Relaxed crystal structures

K3Cu8Se6 (C2/m), relaxed in PBE:
{"group": "C2/m", "cell": {"a": 18.104, "b": 4.006, "c": 10.216, "beta": 106.02}, "sites": [["K", "2a", 0, 0, 0], ["K", "4i", 0.1921, 0, 0.2978], ["Cu", "4i", 0.0155, 0, 0.6366], ["Cu", "4i", 0.1967, 0, 0.9115], ["Cu", "4i", 0.3984, 0, 0.2152], ["Cu", "4i", 0.421, 0, 0.4687], ["Se", "4i", 0.155, 0, 0.6496], ["Se", "4i", 0.3407, 0, 0.9758], ["Se", "4i", 0.4591, 0, 0.7115]]}

KTbSe4 (P4/nbm), relaxed in PBE:
{"group": "P4/nbm", "origin": 2, "cell": {"a": 6.284, "c": 8.405}, "sites": [["Tb", "2a", 0.25, 0.25, 0], ["K", "2b", 0.25, 0.25, 0.5], ["Se", "8m", 0.613, 0.387, 0.2069]]}

KLaSe4 (P4/nbm), relaxed in PBE:
{"group": "P4/nbm", "origin": 2, "cell": {"a": 6.451, "c": 8.562}, "sites": [["La", "2a", 0.25, 0.25, 0], ["K", "2b", 0.25, 0.25, 0.5], ["Se", "8m", 0.617, 0.383, 0.216]]}

KTlSe2 (I4/mcm), relaxed in PBE:
{"group": "I4/mcm", "cell": {"a": 8.283, "c": 7.23}, "sites": [["K", "4a", 0, 0, 0.25], ["Tl", "4b", 0, 0.5, 0.25], ["Se", "8h", 0.1744, 0.6744, 0]]}

KY2CuSe4 (Cmcm), relaxed in PBE:
{"group": "Cmcm", "cell": {"a": 4.116, "b": 14.077, "c": 14.377}, "sites": [["K", "4c", 0, 0.1127, 0.25], ["Y", "8f", 0, 0.3657, 0.0648], ["Cu", "4c", 0, 0.8402, 0.25], ["Se", "8f", 0, 0.2648, 0.6117], ["Se", "4c", 0, 0.4358, 0.25], ["Se", "4a", 0, 0, 0]]}

KCuTiSe3 (Cmcm), relaxed in PBE:
{"group": "Cmcm", "cell": {"a": 3.758, "b": 15.016, "c": 9.957}, "sites": [["K", "4c", 0, 0.7522, 0.25], ["Cu", "4c", 0, 0.4663, 0.25], ["Ti", "4a", 0, 0, 0], ["Se", "8f", 0, 0.383, 0.0466], ["Se", "4c", 0, 0.0667, 0.25]]}
